Relaxed crystal structures

RbEr(SeO3)Cl2 (P21/c), relaxed in r2SCAN:
{"group": "P2_1/c", "cell": {"a": 6.533, "b": 6.915, "c": 17.371, "beta": 104.96}, "sites": [["Rb", "4e", 0.2368, 0.1975, 0.0595], ["Er", "4e", 0.1371, 0.6494, 0.2591], ["Se", "4e", 0.3691, 0.154, 0.2945], ["Cl", "4e", 0.1036, 0.6569, 0.1059], ["Cl", "4e", 0.2417, 0.6321, 0.4151], ["O", "4e", 0.1803, 0.1742, 0.7562], ["O", "4e", 0.1859, 0.527, 0.7648], ["O", "4e", 0.4922, 0.6462, 0.274]]}

Sr2ErTaO6 (P21/c), relaxed in r2SCAN:
{"group": "P2_1/c", "cell": {"a": 5.791, "b": 5.85, "c": 10.035, "beta": 125.08}, "sites": [["Sr", "4e", 0.2572, 0.0335, 0.7497], ["Er", "2a", 0, 0, 0], ["Ta", "2d", 0.5, 0, 0.5], ["O", "4e", 0.1868, 0.0207, 0.2639], ["O", "4e", 0.2665, 0.7005, 0.0394], ["O", "4e", 0.344, 0.2261, 0.0422]]}

ErRuAsO (P4/nmm), relaxed in r2SCAN:
{"group": "P4/nmm", "origin": 2, "cell": {"a": 3.997, "c": 7.978}, "sites": [["Er", "2c", 0.25, 0.25, 0.3732], ["Ru", "2a", 0.75, 0.25, 0], ["As", "2c", 0.25, 0.25, 0.8315], ["O", "2b", 0.75, 0.25, 0.5]]}

CsErZnO3 (Cmcm), relaxed in r2SCAN:
{"group": "Cmcm", "cell": {"a": 3.528, "b": 13.42, "c": 8.999}, "sites": [["Cs", "4c", 0, 0.2767, 0.25], ["Er", "4a", 0, 0, 0], ["Zn", "4c", 0, 0.5539, 0.25], ["O", "4c", 0, 0.9716, 0.25], ["O", "8f", 0, 0.3982, 0.5514]]}

KErZnO3 (Cmcm), relaxed in r2SCAN:
{"group": "Cmcm", "cell": {"a": 3.475, "b": 12.219, "c": 8.978}, "sites": [["K", "4c", 0, 0.2804, 0.25], ["Er", "4a", 0, 0, 0], ["Zn", "4c", 0, 0.5563, 0.25], ["O", "4c", 0, 0.9625, 0.25], ["O", "8f", 0, 0.3884, 0.554]]}

Er2Ti2O7 (Fd-3m), relaxed in r2SCAN:
{"group": "Fd-3m", "origin": 2, "cell": {"a": 10.027}, "sites": [["Er", "16c", 0, 0, 0], ["Ti", "16d", 0.5, 0.5, 0.5], ["O", "8a", 0.125, 0.125, 0.125], ["O", "48f", 0.4185, 0.125, 0.125]]}

Er2Ti2O7 (Fd-3m), relaxed in r2SCANh:
{"group": "Fd-3m", "origin": 2, "cell": {"a": 10.003}, "sites": [["Er", "16c", 0, 0, 0], ["Ti", "16d", 0.5, 0.5, 0.5], ["O", "8a", 0.125, 0.125, 0.125], ["O", "48f", 0.4187, 0.125, 0.125]]}
